Relaxed surfaces of AuPt5Ni25BGe30AsRh (Pm)

Miller indices refer to the conventional cell with roughly a = 10.8 Å, b = 7.0 Å, c = 11.9 Å, beta = 89.8°. A slab's termination, or an adsorbate's site, needn't be the most stable one. Unless it was free, the lattice is the bulk crystal's, which may come from another functional.

A (011) slab (2 As, 2 Au, 2 B, 60 Ge, 50 Ni, 10 Pt and 2 Rh atoms), relaxed in RPBE with the first 49 atoms held:
128
Lattice="10.992 0 0 0.0641 13.9555 0 0 0 25.7012" pbc="T T F"
Ge 9.25 12.568 10.474
Ni 8.127 3.462 11.145
Ni 5.452 0.034 11.173
Ni 10.959 0.06 11.226
Ni 2.692 3.5 11.168
Ni 5.435 6.995 11.197
Ni 2.762 10.535 11.202
Ni 8.167 10.528 11.198
Ni 8.203 0.634 11.536
Ni 5.372 4.054 11.496
Ni 10.936 4.081 11.512
Pt 10.908 6.976 11.461
Ni 2.812 7.599 11.531
Pt 8.157 7.583 11.54
Ni 2.747 0.635 11.6
Ni 5.415 11.141 11.561
Ni 11.009 11.136 11.558
Ge 7.067 5.429 12.311
Ge 1.81 5.477 12.339
Ge 1.145 9.095 12.329
Ge 6.462 2.034 12.363
Ge 1.022 2.068 12.374
Ge 6.435 9.143 12.409
Ge 1.705 12.578 12.412
Ge 7.142 12.569 12.407
Ge 9.216 3.649 13.299
B 9.621 7.081 13.289
Ge 9.25 10.873 13.335
Ge 4.413 0.253 13.378
Ge 9.88 0.272 13.389
Ge 3.78 3.71 13.375
As 4.411 7.267 13.399
Ge 3.775 10.776 13.415
Pt 10.908 5.428 14.075
Ni 2.715 1.691 14.23
Ni 8.11 1.659 14.21
Ni 5.435 5.205 14.219
Pt 8.365 8.609 14.194
Ni 2.77 8.698 14.247
Ni 5.516 12.169 14.246
Ni 11.023 12.229 14.243
Ni 5.4 2.247 14.559
Rh 10.942 2.338 14.612
Ni 2.812 5.788 14.588
Pt 8.157 5.788 14.57
Ni 5.442 9.314 14.612
Au 0.074 9.373 14.647
Ni 2.811 12.833 14.568
Ni 8.267 12.776 14.597
Ge 9.02 0.419 7.167
Ge 9.119 7.126 7.204
As 4.499 10.729 7.329
Ge 3.646 0.257 7.42
Ge 4.441 3.713 7.362
Ge 9.913 3.693 7.414
Ge 3.7 7.193 7.411
B 9.773 10.626 7.856
Au 11.048 12.777 8.056
Pt 10.873 8.859 8.171
Pt 8.328 12.087 8.189
Ni 5.38 1.643 8.305
Ni 10.873 1.656 8.278
Ni 2.75 5.128 8.317
Ni 8.141 5.094 8.27
Ni 5.396 8.656 8.273
Pt 8.152 9.291 8.325
Ni 2.839 12.117 8.284
Rh 10.877 5.824 8.424
Ni 2.785 2.344 8.511
Ni 5.344 5.772 8.495
Ni 2.862 9.345 8.495
Ni 5.391 12.826 8.513
Ni 8.247 2.339 8.556
Ge 7.126 0.304 9.244
Ge 1.007 3.722 9.243
Ge 6.444 3.718 9.232
Ge 7.1 7.158 9.188
Ge 1.688 7.287 9.225
Ge 1.65 0.351 9.294
Ge 1.151 10.782 9.325
Ge 6.388 10.779 9.27
Ge 9.285 5.427 10.294
Ge 4.345 2.04 10.379
Ge 9.873 2.049 10.38
Ge 3.808 5.531 10.364
Ge 4.387 9.039 10.382
Ge 3.803 12.579 10.397
Ge 9.928 9.121 10.493
Ge 6.505 0.244 15.376
Ge 1.04 0.262 15.381
Ge 7.041 3.674 15.363
Ge 1.692 3.811 15.385
Ge 7.147 10.758 15.402
Ge 1.172 7.211 15.472
Ge 6.484 7.321 15.5
Ge 1.778 10.947 15.523
Ge 9.202 1.998 16.541
Ge 3.741 2.09 16.51
Ge 4.429 5.574 16.548
Ge 4.45 12.551 16.519
Ge 9.963 12.556 16.54
Ge 9.963 5.725 16.61
Ge 3.783 9.097 16.554
Ge 9.246 9.082 16.746
Ni 2.632 0.023 17.219
Ni 5.559 10.509 17.248
Ni 8.148 13.938 17.225
Ni 5.482 3.497 17.264
Ni 2.697 7.028 17.309
Ni 0.099 10.526 17.326
Ni 5.452 0.689 17.427
Pt 0.036 3.531 17.405
Ni 8.091 7.048 17.35
Ni 0.02 0.684 17.46
Ni 2.714 4.207 17.474
Pt 8.134 4.218 17.539
Ni 0.084 7.739 17.516
Ni 5.472 7.708 17.545
Ni 8.192 11.193 17.455
Ni 2.76 11.189 17.6
Ge 7.145 2.039 18.426
Ge 1.803 2.054 18.447
Ge 1.79 9.126 18.421
Ge 1.014 12.627 18.393
Ge 6.464 12.586 18.366
Ge 1.044 5.683 18.502
Ge 6.351 5.666 18.521
Ge 7.165 9.152 18.469

A (011) slab (2 As, 2 Au, 2 B, 60 Ge, 50 Ni, 10 Pt and 2 Rh atoms), relaxed in RPBE with the first 64 atoms held:
128
Lattice="10.992 0 0 0.0641 13.9555 0 0 0 25.7012" pbc="T T F"
Ge 9.02 0.419 5.917
Ge 9.119 7.126 5.954
Ge 4.441 3.713 6.112
As 4.499 10.729 6.079
Ge 3.646 0.257 6.17
Ge 9.913 3.693 6.164
Ge 3.7 7.193 6.161
B 9.773 10.626 6.606
Au 11.048 12.777 6.806
Pt 10.873 8.859 6.921
Pt 8.328 12.087 6.939
Ni 10.873 1.656 7.028
Ni 8.141 5.094 7.02
Ni 5.396 8.656 7.023
Ni 2.839 12.117 7.034
Ni 5.38 1.643 7.055
Ni 2.75 5.128 7.067
Pt 8.152 9.291 7.075
Ni 5.344 5.772 7.245
Rh 10.877 5.824 7.174
Ni 2.862 9.345 7.245
Ni 2.785 2.344 7.261
Ni 8.247 2.339 7.306
Ni 5.391 12.826 7.263
Ge 7.1 7.158 7.938
Ge 7.126 0.304 7.994
Ge 1.65 0.351 8.044
Ge 1.007 3.722 7.993
Ge 6.444 3.718 7.982
Ge 1.688 7.287 7.975
Ge 6.388 10.779 8.02
Ge 1.151 10.782 8.075
Ge 9.285 5.427 9.044
Ge 4.345 2.04 9.129
Ge 9.873 2.049 9.13
Ge 3.808 5.531 9.114
Ge 4.387 9.039 9.132
Ge 3.803 12.579 9.147
Ge 9.928 9.121 9.243
Ge 9.25 12.568 9.224
Ni 5.452 0.034 9.923
Ni 2.692 3.5 9.918
Ni 8.127 3.462 9.895
Ni 5.435 6.995 9.947
Ni 8.167 10.528 9.948
Ni 10.959 0.06 9.976
Ni 2.762 10.535 9.952
Ni 5.372 4.054 10.246
Pt 10.908 6.976 10.211
Ni 2.747 0.635 10.35
Ni 8.203 0.634 10.286
Ni 10.936 4.081 10.262
Ni 2.812 7.599 10.281
Pt 8.157 7.583 10.29
Ni 5.415 11.141 10.311
Ni 11.009 11.136 10.308
Ge 6.462 2.034 11.113
Ge 1.022 2.068 11.124
Ge 7.067 5.429 11.061
Ge 1.81 5.477 11.089
Ge 1.145 9.095 11.079
Ge 6.435 9.143 11.159
Ge 1.705 12.578 11.162
Ge 7.142 12.569 11.157
B 9.624 7.139 12.041
Ge 4.404 0.339 12.129
Ge 9.207 3.717 12.051
Ge 3.802 3.778 12.136
As 4.414 7.326 12.149
Ge 9.268 10.915 12.088
Ge 9.858 0.336 12.151
Ge 3.766 10.838 12.169
Pt 10.907 5.497 12.832
Ni 2.718 1.789 13.018
Ni 8.135 1.752 13.02
Ni 5.444 5.288 13.019
Pt 8.371 8.685 12.968
Ni 2.781 8.773 13.02
Ni 5.493 12.25 12.997
Ni 11 12.303 13.006
Ni 5.386 2.31 13.304
Rh 10.911 2.395 13.328
Ni 2.859 5.845 13.292
Pt 8.18 5.86 13.284
Ni 5.403 9.363 13.327
Ni 8.285 12.818 13.327
Ni 2.836 12.906 13.273
Au 0.059 9.39 13.411
Ge 1.044 0.326 14.118
Ge 6.513 0.299 14.111
Ge 7.038 3.747 14.119
Ge 1.678 3.875 14.124
Ge 7.123 10.813 14.137
Ge 1.211 7.25 14.225
Ge 6.491 7.383 14.249
Ge 1.766 11.012 14.245
Ge 9.207 2.07 15.308
Ge 3.744 2.17 15.276
Ge 4.426 5.647 15.317
Ge 3.785 9.165 15.31
Ge 4.446 12.624 15.262
Ge 9.961 12.627 15.291
Ge 9.964 5.794 15.356
Ge 9.245 9.158 15.516
Ni 2.632 0.098 15.957
Ni 8.081 0.054 15.962
Ni 5.486 3.572 16.025
Ni 5.555 10.582 15.995
Ni 2.701 7.1 16.084
Ni 8.096 7.119 16.094
Ni 0.103 10.6 16.066
Ni 0.025 0.752 16.204
Ni 5.457 0.76 16.163
Pt 0.037 3.601 16.15
Ni 2.706 4.281 16.22
Ni 0.093 7.81 16.249
Ni 8.182 11.268 16.186
Pt 8.136 4.291 16.293
Ni 5.478 7.781 16.297
Ni 2.754 11.262 16.325
Ge 1.019 12.698 17.138
Ge 6.462 12.66 17.11
Ge 1.801 2.123 17.197
Ge 7.145 2.106 17.177
Ge 1.789 9.204 17.166
Ge 7.161 9.23 17.222
Ge 6.36 5.744 17.278
Ge 1.036 5.754 17.258

A (011) slab with H2O added as an adsorbate (2 As, 2 Au, 2 B, 60 Ge, 2 H, 50 Ni, 1 O, 10 Pt and 2 Rh atoms), relaxed in RPBE with the first 64 atoms held:
131
Lattice="10.992 0 0 0.0641 13.9555 0 0 0 25.7012" pbc="T T F"
Ge 1.044 5.683 5.949
Ge 6.351 5.666 5.93
Ge 7.145 2.039 6.025
Ge 1.803 2.054 6.004
Ge 1.79 9.126 6.031
Ge 7.165 9.152 5.983
Ge 1.014 12.627 6.059
Ge 6.464 12.586 6.085
Pt 8.134 4.218 6.912
Ni 0.084 7.739 6.935
Ni 5.472 7.708 6.906
Ni 2.76 11.189 6.851
Ni 0.02 0.684 6.991
Ni 5.452 0.689 7.024
Pt 0.036 3.531 7.046
Ni 2.714 4.207 6.977
Ni 8.192 11.193 6.996
Ni 2.697 7.028 7.142
Ni 8.091 7.048 7.101
Ni 0.099 10.526 7.125
Ni 2.632 0.023 7.232
Ni 5.482 3.497 7.187
Ni 5.559 10.509 7.203
Ni 8.148 13.938 7.226
Ge 9.246 9.082 7.705
Ge 9.963 5.725 7.841
Ge 9.202 1.998 7.91
Ge 3.741 2.09 7.941
Ge 4.429 5.574 7.903
Ge 3.783 9.097 7.898
Ge 4.45 12.551 7.932
Ge 9.963 12.556 7.911
Ge 1.778 10.947 8.928
Ge 1.172 7.211 8.979
Ge 6.484 7.321 8.951
Ge 7.147 10.758 9.05
Ge 6.505 0.244 9.075
Ge 1.04 0.262 9.07
Ge 7.041 3.674 9.088
Ge 1.692 3.811 9.066
Rh 10.942 2.338 9.839
Ni 5.442 9.314 9.839
Au 0.074 9.373 9.805
Ni 5.4 2.247 9.893
Ni 2.812 5.788 9.863
Pt 8.157 5.788 9.881
Ni 2.811 12.833 9.884
Ni 8.267 12.776 9.854
Ni 2.715 1.691 10.222
Ni 8.11 1.659 10.241
Ni 5.435 5.205 10.232
Ni 2.77 8.698 10.204
Ni 5.516 12.169 10.206
Ni 11.023 12.229 10.208
Pt 8.365 8.609 10.257
Pt 10.908 5.428 10.376
Ge 3.775 10.776 11.036
Ge 4.413 0.253 11.073
Ge 9.88 0.272 11.062
Ge 3.78 3.71 11.076
As 4.411 7.267 11.052
Ge 9.25 10.873 11.116
Ge 9.216 3.649 11.152
B 9.621 7.081 11.162
Ge 1.686 12.496 12.048
Ge 1.03 2.001 12.065
Ge 6.485 1.97 12.086
Ge 1.801 5.421 12.112
Ge 7.067 5.362 12.135
Ge 1.14 9.053 12.126
Ge 6.458 9.087 12.052
Ge 7.144 12.516 12.06
Ni 2.713 0.545 12.875
Ni 10.964 3.992 12.947
Pt 10.907 6.936 12.927
Pt 8.142 7.493 12.932
Ni 5.449 11.06 12.945
Ni 8.187 0.565 12.957
Ni 5.395 3.964 12.955
Ni 2.771 7.525 12.95
Ni 11.009 11.063 13.003
Ni 5.462 6.958 13.219
Ni 2.72 10.494 13.22
Ni 8.15 10.503 13.236
Ni 0.07 13.945 13.192
Ni 2.665 3.443 13.252
Ni 8.13 3.415 13.295
Ni 5.543 13.931 13.269
Ge 9.891 9.062 13.978
Ge 3.816 12.513 14.045
Ge 9.311 12.518 13.961
Ge 4.329 1.972 14.058
Ge 9.881 1.982 14.059
Ge 9.316 5.367 14.147
Ge 3.835 5.47 14.072
Ge 4.363 8.989 14.056
Ge 1.696 0.319 15.136
Ge 7.139 0.204 15.222
Ge 1.022 3.648 15.213
Ge 6.447 3.63 15.214
Ge 1.707 7.189 15.227
Ge 1.125 10.683 15.2
Ge 6.426 10.691 15.196
Ge 7.107 7.069 15.275
Ni 8.253 2.247 15.882
Ni 5.399 12.735 15.924
Ni 2.806 2.283 15.955
Ni 5.353 5.687 15.956
Rh 10.885 5.736 16.028
Ni 2.866 9.261 15.972
Ni 5.386 1.558 16.123
Ni 2.775 5.047 16.123
Pt 8.167 9.188 16.149
Ni 10.889 1.597 16.159
Ni 8.147 5.002 16.159
Ni 5.4 8.573 16.154
Ni 2.854 12.039 16.16
Pt 8.371 11.983 16.244
Pt 10.887 8.711 16.259
Au 0.088 12.776 16.296
B 9.746 10.47 16.909
Ge 3.661 0.176 17.044
Ge 9.914 3.611 17.029
Ge 3.715 7.108 17.05
Ge 4.468 3.633 17.104
As 4.509 10.648 17.114
Ge 9.04 0.325 17.264
Ge 9.121 7.02 17.267
O 10.039 10.609 18.56
H 10.942 10.269 18.739
H 10.033 11.569 18.771

A (011) slab with H2O added as an adsorbate (2 As, 2 Au, 2 B, 60 Ge, 2 H, 50 Ni, 1 O, 10 Pt and 2 Rh atoms), relaxed in RPBE with the first 64 atoms held:
131
Lattice="10.992 0 0 0.0641 13.9555 0 0 0 25.7012" pbc="T T F"
Ge 9.02 0.419 5.917
Ge 9.119 7.126 5.954
Ge 4.441 3.713 6.112
As 4.499 10.729 6.079
Ge 3.646 0.257 6.17
Ge 9.913 3.693 6.164
Ge 3.7 7.193 6.161
B 9.773 10.626 6.606
Au 11.048 12.777 6.806
Pt 10.873 8.859 6.921
Pt 8.328 12.087 6.939
Ni 10.873 1.656 7.028
Ni 8.141 5.094 7.02
Ni 5.396 8.656 7.023
Ni 2.839 12.117 7.034
Ni 5.38 1.643 7.055
Ni 2.75 5.128 7.067
Pt 8.152 9.291 7.075
Ni 5.344 5.772 7.245
Rh 10.877 5.824 7.174
Ni 2.862 9.345 7.245
Ni 2.785 2.344 7.261
Ni 8.247 2.339 7.306
Ni 5.391 12.826 7.263
Ge 7.1 7.158 7.938
Ge 7.126 0.304 7.994
Ge 1.65 0.351 8.044
Ge 1.007 3.722 7.993
Ge 6.444 3.718 7.982
Ge 1.688 7.287 7.975
Ge 6.388 10.779 8.02
Ge 1.151 10.782 8.075
Ge 9.285 5.427 9.044
Ge 4.345 2.04 9.129
Ge 9.873 2.049 9.13
Ge 3.808 5.531 9.114
Ge 4.387 9.039 9.132
Ge 3.803 12.579 9.147
Ge 9.928 9.121 9.243
Ge 9.25 12.568 9.224
Ni 5.452 0.034 9.923
Ni 2.692 3.5 9.918
Ni 8.127 3.462 9.895
Ni 5.435 6.995 9.947
Ni 8.167 10.528 9.948
Ni 10.959 0.06 9.976
Ni 2.762 10.535 9.952
Ni 5.372 4.054 10.246
Pt 10.908 6.976 10.211
Ni 2.747 0.635 10.35
Ni 8.203 0.634 10.286
Ni 10.936 4.081 10.262
Ni 2.812 7.599 10.281
Pt 8.157 7.583 10.29
Ni 5.415 11.141 10.311
Ni 11.009 11.136 10.308
Ge 6.462 2.034 11.113
Ge 1.022 2.068 11.124
Ge 7.067 5.429 11.061
Ge 1.81 5.477 11.089
Ge 1.145 9.095 11.079
Ge 6.435 9.143 11.159
Ge 1.705 12.578 11.162
Ge 7.142 12.569 11.157
Ge 9.2 3.712 12.049
B 9.62 7.132 12.032
Ge 4.406 0.337 12.126
Ge 9.861 0.331 12.149
Ge 3.799 3.779 12.138
Ge 9.281 10.915 12.085
As 4.41 7.331 12.153
Ge 3.755 10.842 12.175
Pt 10.9 5.489 12.821
Ni 8.131 1.747 13.018
Ni 2.719 1.785 13.018
Ni 5.442 5.288 13.016
Pt 8.393 8.683 12.963
Ni 2.787 8.778 13.046
Ni 5.486 12.245 12.998
Ni 11.015 12.3 13.014
Ni 5.381 2.311 13.3
Rh 10.906 2.396 13.322
Ni 2.862 5.847 13.299
Pt 8.174 5.859 13.282
Ni 5.401 9.367 13.326
Ni 8.289 12.82 13.317
Ni 2.837 12.911 13.269
Au 0.094 9.433 13.428
Ge 1.037 0.326 14.106
Ge 6.509 0.295 14.111
Ge 7.033 3.745 14.121
Ge 1.673 3.875 14.12
Ge 7.133 10.816 14.123
Ge 1.188 7.253 14.197
Ge 6.492 7.39 14.246
Ge 1.795 11.053 14.341
Ge 9.191 2.075 15.299
Ge 3.742 2.171 15.274
Ge 4.43 5.646 15.318
Ge 9.948 5.774 15.342
Ge 3.783 9.167 15.33
Ge 4.431 12.609 15.267
Ge 9.947 12.63 15.272
Ge 9.231 9.161 15.491
Ni 2.617 0.101 15.937
Ni 8.075 0.056 15.961
Ni 5.482 3.57 16.025
Ni 2.683 7.089 16.049
Ni 5.577 10.57 15.963
Pt 0.03 3.594 16.141
Ni 8.097 7.116 16.092
Ni 0.087 10.602 16.099
Ni 0.008 0.766 16.183
Ni 5.449 0.755 16.159
Ni 2.701 4.284 16.212
Ni 0.045 7.784 16.214
Ni 8.189 11.263 16.183
Pt 8.125 4.283 16.301
Ni 5.483 7.781 16.296
Ni 2.751 11.253 16.466
Ge 1.729 9.128 17.15
Ge 0.953 12.723 17.132
Ge 6.474 12.658 17.109
Ge 1.795 2.12 17.188
Ge 7.136 2.094 17.181
Ge 7.171 9.228 17.224
Ge 1.02 5.745 17.251
Ge 6.36 5.747 17.282
H 4.338 12.037 18.627
O 3.535 11.489 18.756
H 3.889 10.61 18.983

A (011) slab with H2O added as an adsorbate (2 As, 2 Au, 2 B, 60 Ge, 2 H, 50 Ni, 1 O, 10 Pt and 2 Rh atoms), relaxed in RPBE with the first 64 atoms held:
131
Lattice="10.992 0 0 0.0641 13.9555 0 0 0 25.7012" pbc="T T F"
Ge 9.02 0.419 5.917
Ge 9.119 7.126 5.954
Ge 4.441 3.713 6.112
As 4.499 10.729 6.079
Ge 3.646 0.257 6.17
Ge 9.913 3.693 6.164
Ge 3.7 7.193 6.161
B 9.773 10.626 6.606
Au 11.048 12.777 6.806
Pt 10.873 8.859 6.921
Pt 8.328 12.087 6.939
Ni 10.873 1.656 7.028
Ni 8.141 5.094 7.02
Ni 5.396 8.656 7.023
Ni 2.839 12.117 7.034
Ni 5.38 1.643 7.055
Ni 2.75 5.128 7.067
Pt 8.152 9.291 7.075
Ni 5.344 5.772 7.245
Rh 10.877 5.824 7.174
Ni 2.862 9.345 7.245
Ni 2.785 2.344 7.261
Ni 8.247 2.339 7.306
Ni 5.391 12.826 7.263
Ge 7.1 7.158 7.938
Ge 7.126 0.304 7.994
Ge 1.65 0.351 8.044
Ge 1.007 3.722 7.993
Ge 6.444 3.718 7.982
Ge 1.688 7.287 7.975
Ge 6.388 10.779 8.02
Ge 1.151 10.782 8.075
Ge 9.285 5.427 9.044
Ge 4.345 2.04 9.129
Ge 9.873 2.049 9.13
Ge 3.808 5.531 9.114
Ge 4.387 9.039 9.132
Ge 3.803 12.579 9.147
Ge 9.928 9.121 9.243
Ge 9.25 12.568 9.224
Ni 5.452 0.034 9.923
Ni 2.692 3.5 9.918
Ni 8.127 3.462 9.895
Ni 5.435 6.995 9.947
Ni 8.167 10.528 9.948
Ni 10.959 0.06 9.976
Ni 2.762 10.535 9.952
Ni 5.372 4.054 10.246
Pt 10.908 6.976 10.211
Ni 2.747 0.635 10.35
Ni 8.203 0.634 10.286
Ni 10.936 4.081 10.262
Ni 2.812 7.599 10.281
Pt 8.157 7.583 10.29
Ni 5.415 11.141 10.311
Ni 11.009 11.136 10.308
Ge 6.462 2.034 11.113
Ge 1.022 2.068 11.124
Ge 7.067 5.429 11.061
Ge 1.81 5.477 11.089
Ge 1.145 9.095 11.079
Ge 6.435 9.143 11.159
Ge 1.705 12.578 11.162
Ge 7.142 12.569 11.157
B 9.622 7.139 12.04
Ge 4.404 0.336 12.128
Ge 9.207 3.715 12.051
Ge 3.801 3.776 12.137
As 4.415 7.327 12.149
Ge 9.268 10.914 12.086
Ge 9.857 0.334 12.15
Ge 3.765 10.841 12.169
Pt 10.904 5.496 12.831
Ni 2.719 1.785 13.019
Ni 8.135 1.75 13.019
Ni 5.443 5.285 13.019
Pt 8.368 8.683 12.969
Ni 2.782 8.772 13.02
Ni 5.493 12.248 12.997
Ni 10.998 12.301 13.005
Ni 5.383 2.31 13.304
Rh 10.912 2.397 13.327
Ni 2.863 5.847 13.291
Pt 8.178 5.859 13.283
Ni 5.403 9.363 13.328
Ni 8.285 12.817 13.328
Ni 2.836 12.908 13.276
Au 0.058 9.389 13.409
Ge 1.039 0.324 14.118
Ge 6.515 0.298 14.113
Ge 7.041 3.743 14.118
Ge 1.678 3.877 14.125
Ge 7.124 10.814 14.137
Ge 1.211 7.25 14.224
Ge 6.488 7.38 14.25
Ge 1.761 11.015 14.245
Ge 9.209 2.069 15.305
Ge 3.742 2.17 15.275
Ge 4.423 5.647 15.318
Ge 3.784 9.166 15.309
Ge 4.445 12.624 15.261
Ge 9.96 12.626 15.292
Ge 9.965 5.794 15.356
Ge 9.244 9.155 15.511
Ni 2.63 0.098 15.954
Ni 8.079 0.052 15.967
Ni 5.487 3.572 16.02
Ni 5.554 10.582 15.991
Ni 2.701 7.101 16.084
Ni 8.095 7.117 16.092
Ni 0.101 10.598 16.063
Ni 0.024 0.752 16.205
Ni 5.454 0.758 16.161
Pt 0.036 3.599 16.156
Ni 2.707 4.279 16.22
Ni 0.093 7.809 16.249
Ni 8.181 11.266 16.187
Pt 8.137 4.29 16.295
Ni 5.475 7.779 16.295
Ni 2.753 11.262 16.323
Ge 1.016 12.696 17.141
Ge 6.457 12.656 17.113
Ge 1.804 2.119 17.2
Ge 7.142 2.103 17.168
Ge 1.788 9.205 17.166
Ge 7.161 9.227 17.22
Ge 6.36 5.743 17.277
Ge 1.037 5.752 17.257
H 9.655 3.67 19.369
O 9.397 3.579 20.302
H 10.199 3.238 20.729

A (011) slab with NH3 added as an adsorbate (2 As, 2 Au, 2 B, 60 Ge, 3 H, 1 N, 50 Ni, 10 Pt and 2 Rh atoms), relaxed in RPBE with the first 64 atoms held:
132
Lattice="10.992 0 0 0.0641 13.9555 0 0 0 25.7012" pbc="T T F"
Ge 1.044 5.683 5.949
Ge 6.351 5.666 5.93
Ge 7.145 2.039 6.025
Ge 1.803 2.054 6.004
Ge 1.79 9.126 6.031
Ge 7.165 9.152 5.983
Ge 1.014 12.627 6.059
Ge 6.464 12.586 6.085
Pt 8.134 4.218 6.912
Ni 0.084 7.739 6.935
Ni 5.472 7.708 6.906
Ni 2.76 11.189 6.851
Ni 0.02 0.684 6.991
Ni 5.452 0.689 7.024
Pt 0.036 3.531 7.046
Ni 2.714 4.207 6.977
Ni 8.192 11.193 6.996
Ni 2.697 7.028 7.142
Ni 8.091 7.048 7.101
Ni 0.099 10.526 7.125
Ni 2.632 0.023 7.232
Ni 5.482 3.497 7.187
Ni 5.559 10.509 7.203
Ni 8.148 13.938 7.226
Ge 9.246 9.082 7.705
Ge 9.963 5.725 7.841
Ge 9.202 1.998 7.91
Ge 3.741 2.09 7.941
Ge 4.429 5.574 7.903
Ge 3.783 9.097 7.898
Ge 4.45 12.551 7.932
Ge 9.963 12.556 7.911
Ge 1.778 10.947 8.928
Ge 1.172 7.211 8.979
Ge 6.484 7.321 8.951
Ge 7.147 10.758 9.05
Ge 6.505 0.244 9.075
Ge 1.04 0.262 9.07
Ge 7.041 3.674 9.088
Ge 1.692 3.811 9.066
Rh 10.942 2.338 9.839
Ni 5.442 9.314 9.839
Au 0.074 9.373 9.805
Ni 5.4 2.247 9.893
Ni 2.812 5.788 9.863
Pt 8.157 5.788 9.881
Ni 2.811 12.833 9.884
Ni 8.267 12.776 9.854
Ni 2.715 1.691 10.222
Ni 8.11 1.659 10.241
Ni 5.435 5.205 10.232
Ni 2.77 8.698 10.204
Ni 5.516 12.169 10.206
Ni 11.023 12.229 10.208
Pt 8.365 8.609 10.257
Pt 10.908 5.428 10.376
Ge 3.775 10.776 11.036
Ge 4.413 0.253 11.073
Ge 9.88 0.272 11.062
Ge 3.78 3.71 11.076
As 4.411 7.267 11.052
Ge 9.25 10.873 11.116
Ge 9.216 3.649 11.152
B 9.621 7.081 11.162
Ge 1.688 12.5 12.048
Ge 1.031 2 12.066
Ge 6.485 1.972 12.085
Ge 1.8 5.418 12.111
Ge 7.069 5.366 12.136
Ge 1.141 9.054 12.126
Ge 6.457 9.086 12.052
Ge 7.143 12.515 12.059
Ni 2.712 0.546 12.885
Ni 10.963 3.99 12.947
Pt 10.908 6.938 12.924
Ni 2.771 7.523 12.944
Pt 8.143 7.495 12.938
Ni 5.447 11.06 12.945
Ni 8.187 0.565 12.952
Ni 5.397 3.966 12.954
Ni 11.012 11.064 13
Ni 5.464 6.96 13.22
Ni 2.72 10.496 13.22
Ni 8.147 10.504 13.233
Ni 0.07 13.945 13.194
Ni 2.665 3.443 13.254
Ni 8.13 3.416 13.294
Ni 5.543 13.932 13.268
Ge 9.891 9.066 13.978
Ge 3.815 12.514 14.047
Ge 9.31 12.517 13.952
Ge 4.331 1.974 14.058
Ge 9.879 1.981 14.058
Ge 9.318 5.367 14.148
Ge 3.838 5.47 14.07
Ge 4.361 8.987 14.054
Ge 1.685 0.303 15.15
Ge 7.138 0.212 15.215
Ge 1.02 3.639 15.213
Ge 6.449 3.637 15.214
Ge 1.711 7.182 15.219
Ge 1.122 10.678 15.2
Ge 6.426 10.685 15.193
Ge 7.117 7.079 15.287
Ni 2.804 2.276 15.95
Ni 8.252 2.251 15.882
Ni 5.404 12.733 15.921
Ni 5.356 5.694 15.954
Rh 10.887 5.729 16.03
Ni 2.868 9.258 15.971
Ni 5.387 1.561 16.124
Ni 2.774 5.044 16.118
Pt 8.185 9.204 16.148
Ni 10.881 1.585 16.159
Ni 8.151 5.01 16.165
Ni 5.402 8.574 16.151
Pt 10.899 8.699 16.238
Ni 2.852 12.034 16.159
Pt 8.353 11.997 16.227
Au 0.072 12.748 16.312
B 9.767 10.497 16.948
Ge 3.665 0.172 17.039
Ge 9.915 3.607 17.031
Ge 4.466 3.633 17.099
Ge 3.714 7.108 17.05
As 4.506 10.645 17.115
Ge 9.029 0.324 17.263
Ge 9.135 7.029 17.268
N 10.025 10.569 18.57
H 11.027 10.647 18.78
H 9.672 9.71 19.012
H 9.544 11.378 18.982
